Relaxed structures: Fm-3m TiN(100) on Cm AlGa3N4(010) [wurtzite (11-20)]

13 cells of TiN(100) on 2 of AlGa3N4(010), with [05-1] along [101]; the film is strained by +1.5% and −4.8% in the plane and +0.9% along its normal. The learned potential PET-MAD placed the film on the substrate, for up to three pairs of terminations. DFT then relaxed up to 6 Å on each side of the interface, with the rest of the substrate held and the rest of the film rigid, and the same atoms of each slab alone.

The interface (24 Al, 72 Ga, 174 N and 78 Ti atoms), relaxed in r2SCAN+rVV10:
348
Lattice="0.0009 10.2742 0 -10.9508 0 0 0 0 44.8" pbc="T T F"
N -10.074 0.645 7.25
N -4.598 0.645 7.25
N -10.047 5.853 7.292
N -4.572 5.853 7.292
N -8.239 8.364 7.306
N -2.763 8.364 7.306
N -8.195 3.216 7.358
N -2.72 3.216 7.358
Ga -9.868 2.449 7.514
Ga -4.393 2.449 7.514
Ga -8.413 5.029 7.499
Ga -2.938 5.029 7.499
Al -9.858 7.612 7.533
Al -4.383 7.612 7.533
Ga -8.393 10.172 7.502
Ga -2.918 10.172 7.502
Ga -5.501 0.002 8.819
Ga -0.025 0.002 8.819
Ga -5.489 5.155 8.819
Ga -0.014 5.155 8.819
Ga -7.281 7.72 8.83
Ga -1.806 7.72 8.83
N -7.305 0.691 8.859
N -1.829 0.691 8.859
Al -7.286 2.589 8.851
Al -1.81 2.589 8.851
N -5.515 3.203 8.869
N -0.04 3.203 8.869
N -7.301 5.781 8.86
N -1.826 5.781 8.86
N -10.914 8.324 8.883
N -5.439 8.324 8.883
N -10.051 0.633 10.439
N -4.576 0.633 10.439
N -10.042 5.814 10.444
N -4.567 5.814 10.444
Ga -8.213 0.014 10.476
Ga -2.738 0.014 10.476
Ga -10.031 2.582 10.476
Ga -4.556 2.582 10.476
N -8.167 3.173 10.457
N -2.692 3.173 10.457
Ga -8.22 5.136 10.47
Ga -2.744 5.136 10.47
Al -10.029 7.716 10.476
Al -4.553 7.716 10.476
N -8.237 8.336 10.452
N -2.762 8.336 10.452
N -7.292 0.689 12.033
N -1.817 0.689 12.033
Al -7.297 2.587 12.033
Al -1.822 2.587 12.033
N -5.51 3.205 12.033
N -0.035 3.205 12.033
Ga -10.941 5.158 12.033
Ga -5.465 5.158 12.033
N -7.299 5.774 12.033
N -1.823 5.774 12.033
Ga -7.298 7.718 12.033
Ga -1.823 7.718 12.033
N -10.909 8.312 12.033
N -5.434 8.312 12.033
Ga -5.475 10.273 12.033
Ga 0.001 10.273 12.033
Ga -8.204 0.021 13.613
Ga -2.728 0.021 13.613
N -10.037 0.637 13.613
N -4.562 0.637 13.613
Ga -10.037 2.581 13.613
Ga -4.561 2.581 13.613
N -8.172 3.175 13.613
N -2.697 3.175 13.613
Ga -8.213 5.136 13.613
Ga -2.737 5.136 13.613
N -10.03 5.827 13.613
N -4.554 5.827 13.613
Al -10.035 7.724 13.613
Al -4.559 7.724 13.613
N -8.247 8.342 13.613
N -2.772 8.342 13.613
N -7.292 0.689 15.194
N -1.817 0.689 15.194
Al -7.297 2.587 15.194
Al -1.822 2.587 15.194
N -5.51 3.205 15.194
N -0.035 3.205 15.194
Ga -10.941 5.158 15.194
Ga -5.465 5.158 15.194
N -7.299 5.774 15.194
N -1.823 5.774 15.194
Ga -7.298 7.718 15.194
Ga -1.823 7.718 15.194
N -10.909 8.312 15.194
N -5.434 8.312 15.194
Ga -5.475 10.273 15.194
Ga 0.001 10.273 15.194
Ga -8.204 0.021 16.775
Ga -2.728 0.021 16.775
N -10.037 0.637 16.775
N -4.562 0.637 16.775
Ga -10.037 2.581 16.775
Ga -4.561 2.581 16.775
N -8.172 3.175 16.775
N -2.697 3.175 16.775
Ga -8.213 5.136 16.775
Ga -2.737 5.136 16.775
N -10.03 5.827 16.775
N -4.554 5.827 16.775
Al -10.035 7.724 16.775
Al -4.559 7.724 16.775
N -8.247 8.342 16.775
N -2.772 8.342 16.775
N -7.292 0.689 18.356
N -1.817 0.689 18.356
Al -7.297 2.587 18.356
Al -1.822 2.587 18.356
N -5.51 3.205 18.356
N -0.035 3.205 18.356
Ga -10.941 5.158 18.356
Ga -5.465 5.158 18.356
N -7.299 5.774 18.356
N -1.823 5.774 18.356
Ga -7.298 7.718 18.356
Ga -1.823 7.718 18.356
N -10.909 8.312 18.356
N -5.434 8.312 18.356
Ga -5.475 10.273 18.356
Ga 0.001 10.273 18.356
Ga -8.211 0.017 19.922
N -10.048 0.646 19.922
N -4.576 0.635 19.948
Ga -10.039 2.588 19.916
Ga -4.551 2.582 19.937
N -8.166 3.167 19.926
N -2.699 3.184 19.936
Ga -8.2 5.126 19.923
N -10.017 5.827 19.926
N -4.537 5.819 19.943
Al -10.046 7.725 19.937
Al -4.555 7.72 19.946
N -8.254 8.343 19.922
N -2.779 8.356 19.923
Ga -2.745 0.031 19.95
Ga -2.724 5.144 19.953
N -7.278 0.647 21.498
Al -7.239 2.546 21.47
Al -1.85 2.613 21.534
N -5.455 3.189 21.539
N -0.065 3.247 21.462
Ga -5.395 5.146 21.544
Ga -0.008 5.199 21.497
N -7.224 5.765 21.466
N -1.839 5.807 21.548
Ga -7.285 7.702 21.468
Ga -1.875 7.753 21.532
N -5.423 8.279 21.539
N -0.01 8.325 21.488
Ga -5.459 10.232 21.533
Ga -0.087 10.272 21.452
N -1.894 0.708 21.566
N -10.068 0.673 22.946
Ga -9.973 2.57 22.928
N -8.164 3.158 22.966
Ga -8.176 5.072 22.972
N -9.922 5.896 23.004
N -8.303 8.297 23.021
Ga -8.305 10.233 23.013
N -2.697 3.261 23.148
Al -10.094 7.803 23.104
N -2.803 8.37 23.13
N -4.621 0.585 23.198
Ga -4.545 2.516 23.163
Ga -2.655 5.21 23.221
N -4.529 5.807 23.233
Al -4.6 7.744 23.224
Ga -2.753 0.062 23.256
Ga -7.344 7.429 24.435
Ga -0.077 0.212 24.502
Ga -10.618 5.088 24.544
N -7.648 0.675 24.613
Al -7.463 2.51 24.573
Al -1.544 2.83 24.573
N -5.654 2.953 24.643
N -10.68 3.196 24.553
Ga -5.562 4.857 24.604
N -7.359 5.532 24.631
N -5.748 8.365 24.608
N -10.925 8.593 24.606
Ga -5.881 10.251 24.563
N -1.786 1.004 24.676
N -1.456 5.731 24.687
Ga -1.737 7.726 24.68
N -7.991 2.727 26.486
N -10.495 0.982 26.58
Ti -10.191 3.012 26.626
N -1.402 3.392 26.631
N -9.777 5.085 26.553
Ti -8.309 0.595 26.665
N -6.176 0.29 26.783
Ti -1.784 1.326 26.829
Ti -5.723 2.341 26.818
Ti -7.64 4.777 26.788
Ti -1.056 5.471 26.798
N -8.774 8.951 26.784
N -3.77 1.853 26.861
N -5.472 4.329 26.865
Ti -6.617 8.558 26.949
Ti -10.875 9.229 26.859
Ti -3.395 3.854 27.031
N -3.029 5.829 26.975
N -7.12 6.663 26.963
Ti -9.288 7.029 26.995
N -0.464 7.34 27.015
N -4.575 8.197 27.032
N -2.107 9.701 26.962
Ti -5.005 6.266 27.084
Ti -2.602 7.807 27.08
Ti -4.163 10.141 27.069
N -8.399 0.689 28.847
Ti -8.034 2.67 28.846
N -10.118 3.033 28.807
Ti -10.475 1.058 28.872
N -1.659 1.451 28.947
N -5.9 2.273 28.933
Ti -1.246 3.409 28.934
N -7.61 4.636 28.901
Ti -9.721 4.995 28.928
N -0.861 5.39 28.95
N -10.921 9.357 28.949
Ti -6.315 0.325 28.969
Ti -3.778 1.859 29.022
N -3.37 3.833 28.997
Ti -5.518 4.239 29
N -5.062 6.211 29.043
Ti -7.179 6.614 29.028
N -9.274 6.996 28.966
Ti -0.439 7.368 29.041
N -6.723 8.601 28.999
Ti -8.819 8.998 28.966
N -4.2 10.173 29.028
Ti -2.939 5.812 29.089
N -2.513 7.786 29.08
Ti -4.614 8.2 29.118
Ti -2.066 9.761 29.063
Ti -8.415 0.679 31.015
Ti -5.903 2.266 31.045
Ti -10.105 3.038 30.978
Ti -7.6 4.624 31.032
N -6.322 0.289 31.114
N -10.516 1.073 31.076
Ti -1.667 1.467 31.06
N -3.786 1.864 31.142
N -8.007 2.65 31.059
N -1.248 3.433 31.093
Ti -3.358 3.83 31.075
N -5.486 4.229 31.132
N -9.687 5.011 31.087
Ti -0.832 5.4 31.079
Ti -5.067 6.204 31.112
N -7.164 6.601 31.147
Ti -9.261 6.995 31.059
Ti -2.504 7.785 31.134
Ti -6.747 8.584 31.089
N -8.839 8.98 31.119
Ti -10.924 9.373 31.067
Ti -4.213 10.169 31.094
N -2.942 5.808 31.173
N -0.41 7.389 31.154
N -4.633 8.185 31.187
N -2.088 9.766 31.16
N -8.421 0.673 33.218
N -1.682 1.464 33.218
N -5.894 2.254 33.218
N -10.105 3.044 33.218
N -3.366 3.834 33.218
N -7.578 4.625 33.218
N -0.839 5.415 33.218
N -5.051 6.205 33.218
N -9.263 6.996 33.218
N -2.524 7.786 33.218
N -6.736 8.576 33.218
N -10.947 9.367 33.218
N -4.208 10.157 33.218
Ti -6.314 0.279 33.251
Ti -10.525 1.07 33.251
Ti -3.787 1.86 33.251
Ti -7.998 2.65 33.251
Ti -1.259 3.441 33.251
Ti -5.471 4.231 33.251
Ti -9.683 5.021 33.251
Ti -2.944 5.812 33.251
Ti -7.156 6.602 33.251
Ti -0.416 7.392 33.251
Ti -4.628 8.183 33.251
Ti -8.84 8.973 33.251
Ti -2.101 9.763 33.251
Ti -8.418 0.673 35.339
Ti -1.679 1.463 35.339
Ti -5.891 2.253 35.339
Ti -10.103 3.043 35.339
Ti -3.363 3.834 35.339
Ti -7.575 4.624 35.339
Ti -0.836 5.415 35.339
Ti -5.048 6.205 35.339
Ti -9.26 6.995 35.339
Ti -2.521 7.786 35.339
Ti -6.732 8.576 35.339
Ti -10.944 9.366 35.339
Ti -4.205 10.156 35.339
N -6.314 0.277 35.362
N -10.526 1.067 35.362
N -3.787 1.857 35.362
N -7.999 2.648 35.362
N -1.259 3.438 35.362
N -5.471 4.229 35.362
N -9.683 5.019 35.362
N -2.944 5.809 35.362
N -7.156 6.599 35.362
N -0.417 7.39 35.362
N -4.628 8.18 35.362
N -8.84 8.97 35.362
N -2.101 9.761 35.362
Ti -6.315 0.278 37.36
Ti -10.526 1.068 37.36
Ti -3.787 1.858 37.36
Ti -7.999 2.648 37.36
Ti -1.26 3.439 37.36
Ti -5.472 4.229 37.36
Ti -9.684 5.019 37.36
Ti -2.945 5.81 37.36
Ti -7.156 6.6 37.36
Ti -0.417 7.391 37.36
Ti -4.629 8.181 37.36
Ti -8.841 8.971 37.36
Ti -2.102 9.761 37.36
N -8.421 0.673 37.567
N -1.682 1.464 37.567
N -5.894 2.254 37.567
N -10.106 3.045 37.567
N -3.367 3.835 37.567
N -7.579 4.625 37.567
N -0.839 5.415 37.567
N -5.051 6.206 37.567
N -9.263 6.996 37.567
N -2.524 7.787 37.567
N -6.736 8.577 37.567
N -10.947 9.367 37.567
N -4.208 10.157 37.567

The strained slab of Fm-3m TiN(100) alone (78 N and 78 Ti atoms), relaxed in r2SCAN+rVV10:
156
Lattice="0.0009 10.2742 0 -10.9508 0 0 0 0 24" pbc="T T F"
N -6.307 0.27 6.625
N -10.518 1.061 6.625
N -3.779 1.851 6.625
N -7.991 2.641 6.625
N -1.252 3.432 6.625
N -5.464 4.222 6.625
N -9.676 5.012 6.625
N -2.937 5.803 6.625
N -7.148 6.593 6.625
N -0.409 7.383 6.625
N -4.621 8.174 6.625
N -8.833 8.964 6.625
N -2.094 9.754 6.625
Ti -8.412 0.666 6.816
Ti -1.673 1.456 6.816
Ti -5.885 2.246 6.816
Ti -10.097 3.037 6.816
Ti -3.358 3.827 6.816
Ti -7.57 4.617 6.816
Ti -0.83 5.408 6.816
Ti -5.042 6.198 6.816
Ti -9.254 6.988 6.816
Ti -2.515 7.779 6.816
Ti -6.727 8.569 6.816
Ti -10.939 9.359 6.816
Ti -4.199 10.149 6.816
Ti -6.306 0.271 8.841
N -8.412 0.666 8.801
Ti -10.517 1.061 8.841
N -1.672 1.456 8.801
Ti -3.778 1.851 8.841
N -5.885 2.246 8.801
Ti -7.99 2.642 8.841
N -10.097 3.037 8.801
Ti -1.252 3.432 8.841
N -3.358 3.827 8.801
Ti -5.464 4.223 8.841
N -7.57 4.617 8.801
Ti -9.675 5.013 8.841
N -0.83 5.408 8.801
Ti -2.936 5.803 8.841
N -5.042 6.198 8.801
Ti -7.147 6.593 8.841
N -9.254 6.988 8.801
Ti -0.408 7.384 8.841
N -2.515 7.779 8.801
Ti -4.621 8.174 8.841
N -6.727 8.569 8.801
Ti -8.833 8.964 8.841
N -10.939 9.359 8.801
Ti -2.094 9.755 8.841
N -4.199 10.15 8.801
Ti -8.412 0.666 10.894
Ti -1.674 1.457 10.894
Ti -5.886 2.247 10.894
Ti -10.097 3.037 10.894
Ti -3.357 3.827 10.894
Ti -7.569 4.617 10.894
Ti -0.831 5.408 10.894
Ti -5.043 6.198 10.894
Ti -9.255 6.989 10.894
Ti -2.516 7.779 10.894
Ti -6.727 8.569 10.894
Ti -10.938 9.359 10.894
Ti -4.199 10.149 10.894
N -6.306 0.271 10.969
N -10.518 1.061 10.969
N -3.78 1.851 10.969
N -7.991 2.642 10.969
N -1.252 3.432 10.969
N -5.463 4.222 10.969
N -9.675 5.013 10.969
N -2.937 5.803 10.969
N -7.149 6.593 10.969
N -0.41 7.384 10.969
N -4.621 8.174 10.969
N -8.832 8.964 10.969
N -2.093 9.755 10.969
Ti -6.306 0.272 13.084
N -8.413 0.665 13.051
Ti -10.518 1.062 13.084
N -1.674 1.456 13.051
Ti -3.779 1.852 13.084
N -5.886 2.246 13.051
Ti -7.99 2.643 13.084
N -10.098 3.036 13.051
Ti -1.251 3.433 13.084
N -3.359 3.827 13.051
Ti -5.463 4.223 13.084
N -7.571 4.617 13.051
Ti -9.675 5.014 13.084
N -0.831 5.407 13.051
Ti -2.936 5.804 13.084
N -5.043 6.198 13.051
Ti -7.148 6.594 13.084
N -9.255 6.988 13.051
Ti -0.409 7.385 13.084
N -2.516 7.778 13.051
Ti -4.62 8.175 13.084
N -6.728 8.569 13.051
Ti -8.832 8.965 13.084
N -10.94 9.359 13.051
Ti -2.093 9.755 13.084
N -4.2 10.149 13.051
N -6.306 0.269 15.195
Ti -8.41 0.665 15.172
N -10.518 1.059 15.195
Ti -1.671 1.455 15.172
N -3.779 1.85 15.195
Ti -5.883 2.245 15.172
N -7.991 2.64 15.195
Ti -10.095 3.036 15.172
N -1.252 3.43 15.195
Ti -3.356 3.826 15.172
N -5.463 4.221 15.195
Ti -7.567 4.617 15.172
N -9.675 5.011 15.195
Ti -0.828 5.407 15.172
N -2.936 5.801 15.195
Ti -5.04 6.197 15.172
N -7.148 6.592 15.195
Ti -9.252 6.988 15.172
N -0.409 7.382 15.195
Ti -2.513 7.778 15.172
N -4.621 8.172 15.195
Ti -6.725 8.568 15.172
N -8.832 8.963 15.195
Ti -10.937 9.358 15.172
N -2.093 9.753 15.195
Ti -4.197 10.149 15.172
Ti -6.307 0.27 17.193
Ti -10.518 1.06 17.193
Ti -3.779 1.851 17.193
Ti -7.991 2.641 17.193
Ti -1.252 3.431 17.193
Ti -5.464 4.221 17.193
Ti -9.676 5.012 17.193
Ti -2.937 5.802 17.193
Ti -7.149 6.592 17.193
Ti -0.409 7.383 17.193
Ti -4.621 8.173 17.193
Ti -8.833 8.963 17.193
Ti -2.094 9.754 17.193
N -8.413 0.666 17.399
N -1.674 1.456 17.399
N -5.886 2.247 17.399
N -10.098 3.037 17.399
N -3.359 3.827 17.399
N -7.571 4.617 17.399
N -0.832 5.408 17.399
N -5.043 6.198 17.399
N -9.255 6.988 17.399
N -2.516 7.779 17.399
N -6.728 8.569 17.399
N -10.94 9.359 17.399
N -4.201 10.15 17.399
